Relaxed structures from a DFT study of an N vacancy near the interface of Al2O3 on Al0.25Ga0.75N(0001)

They can include metastable forms and reference structures, such as a clean host or a free molecule. Learned potentials proposed many of the starting structures, and made any amorphous part.

A periodic cell (Al142Ga112H8N149O158, charge -1), relaxed in HSE06:
569
Lattice="11.037 11.47 0 -11.92 11.47 0 -0.3357 -0.4538 23.5157" pbc="T T T"
N -8.43 12.357 0.011
N 3.05 12.356 0.019
N -6.344 14.653 0.038
N 2.527 4 0.115
N -0.531 4.796 0.119
N -3.639 5.497 0.077
N 0.802 10.089 0.065
N -3.193 13.871 0.146
N 5.132 14.651 0.051
N 2.087 15.471 0.121
N -0.969 16.267 0.113
N -4.076 16.97 0.066
N 0.357 21.564 0.066
N 0.354 1.684 0.205
N 4.709 6.294 0.207
N -4.56 8.594 0.185
N 6.92 8.595 0.188
N -7.535 9.331 0.25
N -0.082 13.153 0.202
N 8.281 13.87 0.162
N 4.265 17.764 0.21
N 1.735 7.082 0.286
N -1.44 7.845 0.331
N 3.947 9.33 0.257
N -2.362 10.921 0.321
N 9.112 10.923 0.334
N -5.384 11.635 0.312
N 6.093 11.635 0.325
N 1.292 18.556 0.286
N -1.88 19.317 0.327
Al -6.746 12.931 0.72
Al 4.731 12.93 0.734
Ga -9.739 13.651 0.722
Ga 1.743 13.651 0.728
Ga -1.441 14.478 0.748
Ga -4.569 15.193 0.678
Ga 6.905 15.19 0.696
Ga -1.002 3.008 0.76
Ga 1.221 5.254 0.808
Ga -1.908 6.001 0.814
Ga -4.943 6.767 0.785
Ga -8.914 10.627 0.758
Ga 2.566 10.624 0.763
Ga -0.521 11.339 0.806
Ga -7.604 15.937 0.763
Ga 3.876 15.938 0.773
Ga 0.78 16.729 0.807
Ga -2.348 17.472 0.807
Ga -5.383 18.235 0.781
Ga -0.965 22.813 0.815
Al 3.485 7.575 0.853
Ga 0.355 8.351 0.857
Ga -2.814 9.095 0.899
Ga 8.665 9.094 0.903
Al -5.817 9.836 0.856
Al 5.664 9.837 0.866
Al -3.633 12.191 0.871
Al 7.841 12.19 0.889
Al 3.043 19.049 0.852
Ga -0.088 19.828 0.858
N -0.962 2.97 2.712
N 4.309 4.496 2.717
N -4.958 6.801 2.74
N 6.521 6.802 2.734
N 3.396 7.562 2.738
N -5.82 9.888 2.738
N -8.927 10.673 2.716
N 2.551 10.67 2.724
N -0.526 11.371 2.748
N -3.669 12.156 2.745
N -6.744 12.868 2.661
N 4.728 12.867 2.678
N -9.767 13.64 2.694
N 1.714 13.643 2.702
N -1.398 14.444 2.7
N -4.514 15.204 2.672
N 6.955 15.198 2.694
N 3.873 15.966 2.732
N 2.957 19.038 2.738
N 1.239 5.301 2.76
N -1.868 6.014 2.768
N 0.393 8.306 2.798
N -2.754 9.091 2.814
N 8.723 9.093 2.818
N 5.658 9.893 2.752
N 10.949 11.374 2.757
N 7.798 12.155 2.766
N 0.8 16.779 2.76
N -2.304 17.49 2.761
N -0.047 19.785 2.799
Al -5.407 11.65 3.315
Al 6.06 11.655 3.344
Al -8.474 12.406 3.328
Al 3.001 12.402 3.34
Ga -3.181 13.949 3.341
Ga -6.276 14.677 3.295
Ga 5.195 14.668 3.326
Ga 2.108 15.451 3.349
Ga 0.371 1.701 3.366
Ga 2.549 3.971 3.35
Ga -0.528 4.747 3.388
Ga -3.648 5.505 3.363
Ga 4.751 6.284 3.353
Al 1.681 7.04 3.382
Ga -1.411 7.806 3.387
Ga -4.527 8.582 3.407
Ga 6.952 8.58 3.409
Ga -7.612 9.376 3.353
Ga 3.867 9.366 3.353
Ga 0.81 10.114 3.401
Ga -2.311 10.89 3.388
Ga 9.164 10.892 3.399
Ga -0.074 13.169 3.352
Ga 8.294 13.948 3.36
Ga -0.968 16.222 3.379
Ga -4.085 16.979 3.352
Ga 4.309 17.761 3.36
Al 1.243 18.522 3.381
Ga -1.849 19.282 3.386
Ga 0.373 21.594 3.408
N -5.368 11.636 5.202
N 6.08 11.651 5.244
N -8.495 12.375 5.236
N -6.258 14.712 5.238
N 0.328 1.724 5.322
N -2.692 2.478 5.316
N 2.548 3.963 5.299
N -0.546 4.706 5.345
N -3.666 5.547 5.315
N -6.684 6.325 5.317
N 4.797 6.315 5.308
N 1.668 7.025 5.28
N -1.439 7.836 5.336
N -7.636 9.402 5.302
N 3.841 9.385 5.302
N 0.832 10.121 5.345
N -2.291 10.835 5.338
N 9.175 10.842 5.348
N 2.966 12.367 5.257
N -0.121 13.192 5.309
N -3.124 13.95 5.296
N 5.203 14.689 5.284
N 2.106 15.452 5.301
N -0.984 16.184 5.337
N -4.098 17.027 5.302
N 1.232 18.515 5.279
N -1.876 19.318 5.335
N -4.485 8.564 5.356
N 6.99 8.565 5.358
N -10.638 10.14 5.353
Ga -6.702 12.912 5.828
Ga -4.06 3.736 5.921
Ga 4.321 4.502 5.887
Ga -1.869 6.023 5.927
Al -4.945 6.811 5.915
Al 6.532 6.806 5.909
Ga -8.045 7.603 5.93
Ga 3.431 7.576 5.922
Ga 0.354 8.319 5.943
Al -2.738 9.086 5.931
Al 8.737 9.09 5.935
Ga -5.841 9.877 5.912
Ga 5.633 9.869 5.918
Al 2.556 10.63 5.928
Al -8.911 10.662 5.945
Ga -3.618 12.152 5.908
Ga 7.847 12.153 5.931
Ga 4.736 12.903 5.904
Ga 1.66 13.666 5.946
Al -1.406 14.433 5.939
Ga -4.491 15.212 5.898
Ga 3.881 15.986 5.897
Ga -2.307 17.505 5.92
Ga -0.085 19.811 5.943
Ga -0.085 -0.075 5.972
Al -0.966 2.956 5.954
Ga 1.234 5.237 5.967
Ga -0.521 11.387 5.961
Ga -9.798 13.646 5.978
Ga 0.788 16.734 5.953
N -6.631 12.95 7.725
N 4.269 4.486 7.823
N -4.943 6.814 7.802
N 6.533 6.803 7.796
N -2.719 9.099 7.827
N 8.75 9.101 7.829
N 2.574 10.606 7.828
N -8.891 10.662 7.849
N -1.398 14.383 7.848
N -4.441 15.192 7.843
N 3.832 15.983 7.837
N -0.064 -0.05 7.921
N -0.975 2.903 7.856
N -4.041 3.706 7.871
N 1.266 5.196 7.94
N -1.856 6.009 7.866
N 3.433 7.614 7.873
N -8.04 7.657 7.886
N 0.358 8.303 7.892
N -5.888 9.886 7.858
N 5.585 9.876 7.865
N -0.478 11.417 7.918
N -3.589 12.179 7.861
N 7.84 12.179 7.887
N 4.719 12.923 7.855
N 1.627 13.705 7.923
N 0.82 16.712 7.927
N -2.286 17.495 7.859
N -0.082 19.805 7.888
N 2.099 2.182 7.954
Ga -6.722 6.322 8.423
Ga 4.756 6.28 8.418
Ga -4.516 8.629 8.44
Ga 6.96 8.612 8.439
Al -3.15 13.927 8.441
Ga -6.254 14.724 8.393
Ga 5.186 14.715 8.442
Al -2.727 2.453 8.465
Al 2.587 3.917 8.529
Ga -0.565 4.709 8.513
Ga -3.635 5.528 8.471
Ga 1.684 7.024 8.519
Ga -1.417 7.79 8.507
Al -7.626 9.43 8.498
Al 3.858 9.369 8.472
Ga -10.653 10.125 8.538
Ga 0.82 10.084 8.539
Ga -2.264 10.887 8.496
Ga 9.194 10.889 8.508
Ga -5.375 11.674 8.469
Ga 6.058 11.664 8.504
Ga 2.958 12.392 8.511
Al -0.1 13.161 8.539
Al 2.135 15.45 8.48
Ga -1.003 16.197 8.501
Ga -4.064 17.002 8.463
Ga 1.244 18.543 8.514
Ga -1.853 19.277 8.504
Al 0.341 1.685 8.566
Ga -8.333 12.443 8.591
N -2.743 2.482 10.345
N 4.756 6.25 10.337
N -6.727 6.315 10.344
N -3.124 13.947 10.321
N -6.288 14.763 10.325
N 2.649 3.866 10.428
N -3.677 5.548 10.419
N -4.553 8.712 10.374
N 6.923 8.681 10.372
N 3.848 9.399 10.369
N -7.679 9.516 10.403
N -2.247 10.882 10.441
N -5.41 11.682 10.428
N 5.144 14.756 10.379
N 2.208 15.458 10.39
N -4.104 17.004 10.41
N -1.872 19.224 10.45
N 0.185 1.675 10.482
N -0.614 4.697 10.478
N 1.69 6.984 10.49
N -1.422 7.761 10.455
N -10.684 10.032 10.498
N 0.858 10.029 10.505
N 9.177 10.871 10.453
N 6.002 11.673 10.466
N 2.923 12.36 10.482
N -0.13 13.151 10.49
N -1.037 16.173 10.472
N 1.252 18.512 10.488
Ga -6.914 12.962 10.739
Ga -4.093 3.73 10.922
Ga 1.256 5.113 10.901
Ga -4.513 15.173 10.896
Ga 0.795 16.681 10.891
Al -1.059 2.942 11.049
Al 4.361 4.507 10.978
Ga 6.49 6.842 10.956
Ga -4.98 6.884 10.957
Ga 3.489 7.57 10.968
Ga -7.997 7.663 10.982
Ga -2.735 9.114 10.996
Ga 8.73 9.097 10.999
Al 5.587 9.897 10.982
Al -5.895 9.951 10.982
Ga -3.628 12.171 11.042
Ga 4.675 12.992 11.027
Al -1.456 14.405 11.034
Al 3.931 16.057 10.986
Ga 0.345 8.229 11.139
Al 2.556 10.594 11.113
Ga 7.824 12.164 11.055
Ga 1.645 13.705 11.063
Ga -0.122 19.721 11.141
Ga -1.938 6.007 11.169
Al -9.072 10.702 11.21
Ga -12.016 11.299 11.185
Ga -0.491 11.281 11.177
Ga -9.89 13.362 11.217
Ga -2.386 17.476 11.165
H -3.534 12.215 12.581
H 7.851 12.205 12.596
O 1.109 5.005 12.729
O -4.863 7.344 12.726
O 6.603 7.333 12.721
O -6.113 9.907 12.729
O 5.338 9.89 12.725
O -7.256 13.464 12.728
O -4.589 14.809 12.724
O -7.185 16.209 12.743
O 0.711 16.463 12.721
O -7.589 7.501 12.777
O 3.878 7.463 12.773
O -2.4 8.966 12.821
O 4.292 13.499 12.848
O 6.876 14.856 12.759
O 4.279 16.24 12.755
O -2.855 20.423 12.823
O -1.115 3.002 12.879
O 2.602 10.792 12.913
O -1.514 14.448 12.862
O -2.469 6.115 13.01
O -8.888 10.681 12.989
O -0.23 10.737 12.991
O 1.434 13.9 12.988
O -2.914 17.576 13.004
O -0.216 19.341 13.047
O -0.692 22.198 13.002
O 1.788 2.47 13.109
O 0.236 7.889 13.055
Al -3.306 7.651 13.554
Al -6.252 14.786 13.563
Al 5.239 14.862 13.63
Al -3.761 19.108 13.553
Al 0.469 3.588 13.7
Al -6.131 8.296 13.69
Al 5.322 8.271 13.687
Al -3.174 14.307 13.732
Al 0.066 15.033 13.664
Al -2.742 2.856 13.759
Al 3.994 6.014 13.788
Al 0.827 6.38 13.786
Al -7.288 10.716 13.827
Al 4.179 10.716 13.825
Al 3.551 17.528 13.793
Al 0.388 17.844 13.784
Al -0.892 9.208 13.933
Al -8.619 13.612 13.938
Al -1.347 20.668 13.944
Al 2.881 13.633 13.983
Al -10.344 11.148 14.214
Al 1.147 11.161 14.195
O -0.374 5.379 14.624
O 2.406 6.159 14.649
O -3.225 12.743 14.624
O 8.243 12.75 14.633
O -0.809 16.824 14.599
O 1.968 17.649 14.645
Al -2.155 5.707 14.797
O 6.963 8.549 14.752
O -4.496 8.554 14.754
O -6.383 11.888 14.792
O 5.097 11.863 14.814
O -7.762 14.947 14.825
Al -2.591 17.167 14.789
O -6.367 6.775 14.914
O 5.102 6.762 14.91
O -7.183 9.304 14.88
O 4.247 9.293 14.863
O 3.708 14.994 14.852
O -1.895 7.599 14.999
O -8.83 12.16 14.998
O 2.649 12.17 15.006
O -5.227 14.365 15.047
O -2.902 15.418 15.034
O -2.333 19.062 14.991
O 0.432 0.774 15.114
O -2.462 3.959 15.066
O 0.757 9.658 15.131
O -1.989 10.194 15.116
O 9.468 10.189 15.12
O 0 12.273 15.066
O 6.248 14.38 15.088
O 0.29 21.102 15.132
Al -1.748 11.918 15.258
Al 9.716 11.911 15.279
O 0.767 3.361 15.443
Al -4.878 12.552 15.419
Al 6.598 12.551 15.434
O 0.402 14.823 15.399
O -4.395 17.314 15.535
O -3.958 5.85 15.551
Al -3.46 9.539 15.835
Al 8 9.532 15.837
Al -4.967 7.24 16.008
Al 6.506 7.226 16
Al -3.981 4.137 16.192
Al -4.428 15.593 16.156
Al -7.421 12.227 16.332
Al -0.558 16.211 16.327
Al -0.141 4.74 16.356
Al 2.349 6.333 16.418
O -4.213 11.003 16.393
O 7.265 11.001 16.406
Al 4.064 12.219 16.351
Al 1.919 17.82 16.415
Al 0.525 1.929 16.576
Al -7.443 9.028 16.558
Al 4.025 9.018 16.55
Al 0.11 13.4 16.557
Al -7.573 15.308 16.562
Al 3.908 15.325 16.592
O -8.961 8.101 16.729
O 2.509 8.089 16.73
O -1.192 1.285 16.801
O -1.74 5.694 16.848
Al 0.989 9.107 16.776
O -1.606 12.749 16.782
O -2.169 17.154 16.819
Al 0.541 20.568 16.776
O 0.742 6.125 16.901
Al -1.839 7.474 16.912
O 0.305 17.609 16.869
Al -2.283 18.935 16.904
O -3.492 8.182 16.99
O -5.773 12.8 17.017
O 5.704 12.795 17.033
O -3.94 19.637 16.98
O -8.111 13.727 17.141
O 3.375 13.732 17.145
O -6.169 7.94 17.228
O 5.306 7.938 17.217
O -5.995 15.865 17.212
O 5.483 15.879 17.24
O 3.27 5.097 17.279
O -0.67 8.77 17.307
O -7.531 10.662 17.293
O 3.946 10.651 17.293
O 2.826 16.583 17.29
O -1.12 20.236 17.308
O -0.236 3.412 17.592
O -0.647 14.88 17.552
O -3.002 3.704 17.686
O -3.435 15.166 17.652
Al 6.717 11.748 17.927
Al -4.765 11.75 17.912
Al -2.316 13.85 17.946
Al -1.882 2.387 17.975
O -10.428 12.807 18.024
O 1.061 12.797 18.007
O -9.923 9.802 18.364
O 1.567 9.802 18.365
Al -2.845 16.706 18.549
Al -2.407 5.246 18.575
O -3.439 12.564 18.637
O 8.03 12.569 18.663
Al -8.667 13.703 18.814
Al 2.824 13.704 18.823
O -1.753 7.127 18.883
Al -6.42 7.582 18.948
Al 5.063 7.579 18.939
O -2.203 18.575 18.863
Al -1.205 9.196 18.984
Al -6.037 16.007 19.029
Al -1.649 20.676 18.977
O -5.583 10.703 19.079
O 5.893 10.7 19.086
Al -10.409 11.383 19.107
Al 1.074 11.381 19.104
Al 5.441 16.014 19.058
O 2.097 3.593 19.227
Al 2.925 5.215 19.239
O -2.799 10.015 19.222
O 8.675 10.014 19.221
Al -7.404 10.57 19.204
Al 4.074 10.563 19.208
O -0.638 10.916 19.188
O 1.661 15.061 19.219
Al 2.477 16.691 19.244
O -1.085 22.39 19.191
O 4.647 5.915 19.29
O -7.746 8.73 19.262
O 3.738 8.726 19.262
Al -0.171 14.826 19.334
O 4.2 17.388 19.307
Al 0.264 3.355 19.354
O 1.685 6.56 19.369
O 1.234 18.032 19.36
O -0.945 2.059 19.508
O -0.851 4.844 19.529
Al 1.943 8.363 19.53
O -8.531 11.992 19.471
O 2.953 11.992 19.472
O -1.379 13.53 19.477
O -7.139 14.665 19.531
O 4.342 14.662 19.542
O -1.283 16.306 19.498
Al 1.492 19.836 19.528
O -3.961 5.123 19.588
Al -2.083 11.855 19.557
Al 9.39 11.856 19.573
O -4.401 16.58 19.566
Al -0.184 6.574 19.703
Al -4.378 9.605 19.724
Al 7.099 9.603 19.729
Al -0.636 18.039 19.691
O -4.996 8.015 19.813
O 6.483 8.013 19.811
O 0.122 8.429 19.963
O -0.334 19.894 19.958
O -10.343 11.121 21.021
O 1.139 11.121 21.021
O 0.538 3.524 21.228
O 3.043 5.037 21.174
O -7.503 10.527 21.186
O 3.977 10.526 21.19
O -5.212 13.477 21.221
O 6.264 13.473 21.236
O 0.097 14.991 21.218
O 2.594 16.509 21.178
O -9.44 8.587 21.345
O 2.047 8.585 21.349
O -2.641 11.994 21.284
O 8.832 11.991 21.299
O -8.521 13.67 21.425
O 2.955 13.669 21.431
Al -6.702 14.329 21.415
Al 4.776 14.326 21.429
O 5.339 16.149 21.434
O -6.135 16.151 21.429
O -2.557 3.767 21.488
Al -3.9 5.043 21.527
O -0.663 6.293 21.47
O -4.253 9.674 21.495
O 7.225 9.671 21.5
Al -8.743 11.843 21.545
O -2.994 15.237 21.474
Al -4.34 16.513 21.508
O -1.115 17.754 21.456
O -3.469 6.841 21.612
O -6.666 7.556 21.6
O 4.815 7.555 21.601
O -1.462 9.192 21.622
Al 0.472 9.513 21.63
Al 2.737 11.841 21.55
O -3.911 18.311 21.603
O -1.907 20.664 21.628
Al 0.024 20.988 21.632
Al 2.235 3.555 21.747
Al -0.896 4.468 21.713
Al -1.336 15.933 21.71
Al -4.863 7.991 21.757
Al 6.616 7.988 21.758
Al -3.595 13.508 21.768
Al 7.882 13.507 21.782
Al 1.79 15.023 21.752
Al 4.462 5.811 21.857
Al -7.818 8.921 21.9
Al 3.666 8.92 21.907
Al 4.015 17.282 21.858
Al -1.858 7.458 22.02
Al -2.738 10.391 22.018
Al 8.736 10.389 22.032
Al -2.3 18.926 22.017
H 0.008 1.208 22.701
H -0.421 12.676 22.698
H 1.368 6.652 22.783
H -5.692 11.158 22.804
H 5.786 11.162 22.817
H 0.926 18.128 22.783
